Relaxed structures: Fm-3m HfO2(111) on P63/mmc Na3Sb(0001)

7 cells of HfO2(111) on 3 of Na3Sb(0001), with [12-3] along [1-100]; the film is strained by −2.6% and −2.6% in the plane and +3.4% along its normal. The learned potential PET-MAD placed the film on the substrate, for up to three pairs of terminations. DFT then relaxed up to 6 Å on each side of the interface, with the rest of the substrate held and the rest of the film rigid, and the same atoms of each slab alone.

The interface (49 Hf, 45 Na, 98 O and 15 Sb atoms), relaxed in r2SCAN+rVV10:
207
Lattice="0 9.1766 0 -7.9472 -4.5883 0 0 0 57.6" pbc="T T F"
Na -7.939 -1.526 6.983
Na -2.641 -1.526 6.983
Na -5.29 3.063 6.983
Sb -5.296 -3.057 8.379
Sb -7.945 1.532 8.379
Sb -2.647 1.532 8.379
Na -7.943 -4.586 8.539
Na -5.294 0.002 8.539
Na -2.645 4.59 8.539
Na -5.298 3.057 10.047
Na 0 3.057 10.047
Na -2.649 7.646 10.047
Na -5.298 -3.059 11.568
Na -2.649 1.529 11.568
Na 0 6.118 11.568
Sb -2.649 -1.529 13.135
Na -5.298 0 13.135
Na 0 0 13.135
Sb -5.298 3.059 13.135
Sb 0 3.059 13.135
Na -2.649 4.588 13.135
Na -5.298 -3.059 14.703
Na -2.649 1.529 14.703
Na 0 6.118 14.703
Na -2.649 -1.529 16.281
Na -5.298 3.059 16.281
Na 0 3.059 16.281
Sb -5.298 -3.059 17.849
Na -5.298 0 17.849
Na 0 0 17.849
Sb -2.649 1.529 17.849
Na -2.649 4.588 17.849
Sb 0 6.118 17.849
Na -2.649 -1.529 19.416
Na -5.298 3.059 19.416
Na 0 3.059 19.416
Na -5.298 -3.059 20.995
Na -2.649 1.529 20.995
Na 0 6.118 20.995
Sb -2.649 -1.529 22.562
Na -5.298 0 22.562
Na 0 0 22.562
Sb -5.298 3.059 22.562
Sb 0 3.059 22.562
Na -2.649 4.588 22.562
Na -2.855 1.653 24.201
Na -0.007 5.881 24.194
Na -5.094 6.235 24.193
Na -7.925 -2.092 25.67
Na -2.176 -1.232 25.674
Na -5.81 3.327 25.664
Na -2.65 4.586 26.807
Na -5.298 0.004 27.057
Sb -2.578 1.502 27.383
Sb -5.358 6.074 27.362
Sb -0.012 6.188 27.366
Na -7.946 4.582 28.32
Na -4.969 3.097 28.604
Na -0.182 3.322 28.61
Na -2.786 7.336 28.616
O -4.568 3.844 30.849
O -1.048 3.255 30.85
O -7.937 4.561 30.912
O -2.302 6.586 30.858
O -5.685 -1.945 30.986
O -3.431 0.578 30.98
O -6.749 1.271 30.986
Hf -3.013 2.582 31.679
Hf -0.742 5.223 31.703
Hf -4.163 5.872 31.704
Hf -7.541 -2.652 31.799
Hf -1.889 -0.668 31.801
Hf -5.288 -0.029 31.804
Hf -6.433 3.233 31.798
O -2.64 4.552 32.444
O -1.508 1.315 32.517
O -6.021 5.199 32.523
O -0.393 7.168 32.521
O -3.758 -1.391 32.575
O -7.234 -0.673 32.573
O -4.867 1.98 32.566
O -5.288 -0.025 33.949
O -7.551 -2.674 33.959
O -1.867 -0.662 33.959
O -2.991 2.617 33.968
O -6.445 3.247 33.958
O -0.785 5.226 33.96
O -4.142 5.832 33.961
Hf -3.776 -1.356 34.736
Hf -7.193 -0.673 34.735
Hf -4.891 1.944 34.734
Hf -2.64 4.557 34.728
Hf -1.505 1.294 34.751
Hf -6.037 5.209 34.751
Hf -0.376 7.177 34.752
O -5.665 -1.993 35.506
O -3.398 0.624 35.51
O -6.802 1.279 35.509
O -1.107 3.248 35.527
O -4.542 3.893 35.527
O -7.936 4.558 35.533
O -2.267 6.541 35.526
O -3.774 -1.34 36.99
O -7.18 -0.684 36.99
O -1.504 1.282 36.99
O -4.909 1.937 36.99
O -2.639 4.559 36.99
O -6.045 5.215 36.99
O -0.368 7.181 36.99
Hf -5.666 -1.996 37.764
Hf -3.396 0.626 37.764
Hf -6.802 1.282 37.764
Hf -1.125 3.248 37.764
Hf -4.531 3.904 37.764
Hf -7.937 4.559 37.764
Hf -2.26 6.526 37.764
O -7.559 -2.651 38.537
O -1.883 -0.684 38.537
O -5.288 -0.029 38.537
O -3.018 2.593 38.537
O -6.424 3.248 38.537
O -0.747 5.215 38.537
O -4.153 5.87 38.537
O -5.666 -1.995 39.998
O -3.396 0.626 39.998
O -6.802 1.282 39.998
O -1.125 3.248 39.998
O -4.531 3.904 39.998
O -7.937 4.559 39.998
O -2.26 6.526 39.998
Hf -7.558 -2.651 40.771
Hf -1.882 -0.685 40.771
Hf -5.288 -0.029 40.771
Hf -3.017 2.593 40.771
Hf -6.423 3.248 40.771
Hf -0.747 5.215 40.771
Hf -4.153 5.87 40.771
O -3.775 -1.34 41.544
O -7.181 -0.684 41.544
O -1.504 1.282 41.544
O -4.91 1.937 41.544
O -2.639 4.559 41.544
O -6.045 5.215 41.544
O -0.369 7.181 41.544
O -7.558 -2.651 43.005
O -1.882 -0.684 43.005
O -5.288 -0.029 43.005
O -3.017 2.593 43.005
O -6.423 3.248 43.005
O -0.747 5.215 43.005
O -4.152 5.87 43.005
Hf -3.774 -1.34 43.779
Hf -7.18 -0.685 43.779
Hf -1.504 1.282 43.779
Hf -4.91 1.937 43.779
Hf -2.639 4.559 43.779
Hf -6.045 5.215 43.779
Hf -0.368 7.181 43.779
O -5.667 -1.995 44.552
O -3.396 0.626 44.552
O -6.802 1.282 44.552
O -1.126 3.248 44.552
O -4.532 3.904 44.552
O -7.938 4.559 44.552
O -2.261 6.526 44.552
O -3.774 -1.341 46.022
O -7.18 -0.685 46.022
O -1.503 1.281 46.022
O -4.909 1.936 46.022
O -2.638 4.558 46.022
O -6.044 5.214 46.022
O -0.368 7.18 46.022
Hf -5.669 -1.997 46.796
Hf -3.398 0.625 46.796
Hf -6.804 1.28 46.796
Hf -1.128 3.247 46.796
Hf -4.534 3.902 46.796
Hf -7.939 4.558 46.796
Hf -2.263 6.524 46.796
O -7.559 -2.652 47.577
O -1.882 -0.686 47.577
O -5.288 -0.03 47.577
O -3.017 2.592 47.577
O -6.423 3.247 47.577
O -0.747 5.214 47.577
O -4.153 5.869 47.577
O -5.666 -1.995 48.991
O -3.395 0.627 48.991
O -6.801 1.282 48.991
O -1.125 3.249 48.991
O -4.531 3.904 48.991
O -7.937 4.56 48.991
O -2.26 6.526 48.991
Hf -7.561 -2.653 49.765
Hf -1.884 -0.687 49.765
Hf -5.29 -0.032 49.765
Hf -3.019 2.59 49.765
Hf -6.425 3.246 49.765
Hf -0.749 5.212 49.765
Hf -4.155 5.868 49.765
O -3.774 -1.339 50.612
O -7.18 -0.684 50.612
O -1.503 1.283 50.612
O -4.909 1.938 50.612
O -2.638 4.56 50.612
O -6.044 5.215 50.612
O -0.368 7.182 50.612

The strained slab of Fm-3m HfO2(111) alone (49 Hf and 98 O atoms), relaxed in r2SCAN+rVV10:
147
Lattice="0 9.1766 0 -7.9472 -4.5883 0 0 0 33.6" pbc="T T F"
O -5.668 -1.992 6.953
O -3.398 0.63 6.953
O -6.803 1.285 6.953
O -1.126 3.252 6.953
O -4.532 3.908 6.953
O -7.938 4.563 6.953
O -2.262 6.529 6.953
Hf -7.561 -2.648 7.796
Hf -1.884 -0.682 7.796
Hf -5.29 -0.025 7.796
Hf -3.02 2.596 7.796
Hf -6.426 3.252 7.796
Hf -0.749 5.218 7.796
Hf -4.155 5.874 7.796
O -3.776 -1.336 8.573
O -7.182 -0.681 8.572
O -1.506 1.285 8.572
O -4.911 1.941 8.572
O -2.64 4.563 8.572
O -6.047 5.218 8.572
O -0.37 7.185 8.572
O -7.561 -2.647 9.989
O -1.883 -0.681 9.988
O -5.29 -0.025 9.988
O -3.019 2.596 9.989
O -6.425 3.252 9.989
O -0.749 5.219 9.989
O -4.155 5.874 9.988
Hf -3.776 -1.337 10.77
Hf -7.182 -0.681 10.77
Hf -1.506 1.285 10.77
Hf -4.912 1.941 10.77
Hf -2.641 4.563 10.77
Hf -6.047 5.218 10.77
Hf -0.37 7.185 10.771
O -5.668 -1.992 11.548
O -3.398 0.63 11.548
O -6.804 1.286 11.549
O -1.127 3.252 11.548
O -4.533 3.908 11.548
O -7.939 4.563 11.549
O -2.263 6.53 11.548
O -3.776 -1.336 13.019
O -7.182 -0.68 13.019
O -1.506 1.286 13.019
O -4.912 1.942 13.019
O -2.641 4.563 13.019
O -6.047 5.219 13.019
O -0.371 7.185 13.019
Hf -5.669 -1.991 13.793
Hf -3.398 0.63 13.793
Hf -6.804 1.286 13.793
Hf -1.127 3.252 13.793
Hf -4.533 3.908 13.793
Hf -7.939 4.563 13.793
Hf -2.263 6.53 13.793
O -7.561 -2.647 14.566
O -1.885 -0.68 14.566
O -5.291 -0.025 14.566
O -3.02 2.597 14.566
O -6.426 3.252 14.566
O -0.75 5.219 14.566
O -4.156 5.874 14.566
O -5.669 -1.991 16.027
O -3.398 0.631 16.027
O -6.804 1.286 16.027
O -1.127 3.252 16.027
O -4.533 3.908 16.027
O -7.939 4.563 16.027
O -2.263 6.53 16.027
Hf -7.561 -2.647 16.801
Hf -1.884 -0.681 16.801
Hf -5.29 -0.025 16.801
Hf -3.02 2.597 16.801
Hf -6.426 3.252 16.801
Hf -0.749 5.219 16.801
Hf -4.155 5.874 16.801
O -3.777 -1.336 17.574
O -7.183 -0.68 17.574
O -1.506 1.286 17.574
O -4.912 1.942 17.574
O -2.642 4.563 17.574
O -6.048 5.219 17.574
O -0.371 7.185 17.574
O -7.561 -2.647 19.035
O -1.884 -0.68 19.035
O -5.29 -0.025 19.035
O -3.02 2.597 19.035
O -6.426 3.252 19.035
O -0.749 5.219 19.035
O -4.155 5.874 19.035
Hf -3.776 -1.336 19.808
Hf -7.182 -0.681 19.808
Hf -1.506 1.286 19.808
Hf -4.912 1.941 19.808
Hf -2.641 4.563 19.808
Hf -6.047 5.219 19.808
Hf -0.371 7.185 19.808
O -5.669 -1.991 20.581
O -3.399 0.631 20.581
O -6.805 1.286 20.581
O -1.128 3.252 20.581
O -4.534 3.908 20.581
O -7.94 4.563 20.581
O -2.263 6.53 20.581
O -3.776 -1.337 22.051
O -7.182 -0.681 22.051
O -1.506 1.285 22.051
O -4.911 1.94 22.051
O -2.641 4.562 22.051
O -6.047 5.218 22.051
O -0.37 7.184 22.051
Hf -5.671 -1.993 22.826
Hf -3.401 0.629 22.826
Hf -6.807 1.284 22.826
Hf -1.13 3.251 22.826
Hf -4.536 3.906 22.826
Hf -7.942 4.562 22.826
Hf -2.265 6.528 22.826
O -7.561 -2.648 23.606
O -1.884 -0.682 23.606
O -5.29 -0.026 23.606
O -3.02 2.596 23.606
O -6.426 3.251 23.606
O -0.749 5.218 23.606
O -4.155 5.873 23.606
O -5.668 -1.991 25.02
O -3.398 0.631 25.02
O -6.804 1.286 25.02
O -1.127 3.253 25.02
O -4.533 3.908 25.02
O -7.939 4.564 25.02
O -2.263 6.53 25.02
Hf -7.563 -2.649 25.794
Hf -1.886 -0.683 25.794
Hf -5.293 -0.027 25.794
Hf -3.022 2.595 25.794
Hf -6.428 3.25 25.794
Hf -0.751 5.216 25.794
Hf -4.157 5.872 25.794
O -3.776 -1.335 26.642
O -7.182 -0.68 26.642
O -1.506 1.287 26.642
O -4.911 1.942 26.642
O -2.641 4.564 26.642
O -6.047 5.22 26.642
O -0.37 7.186 26.642
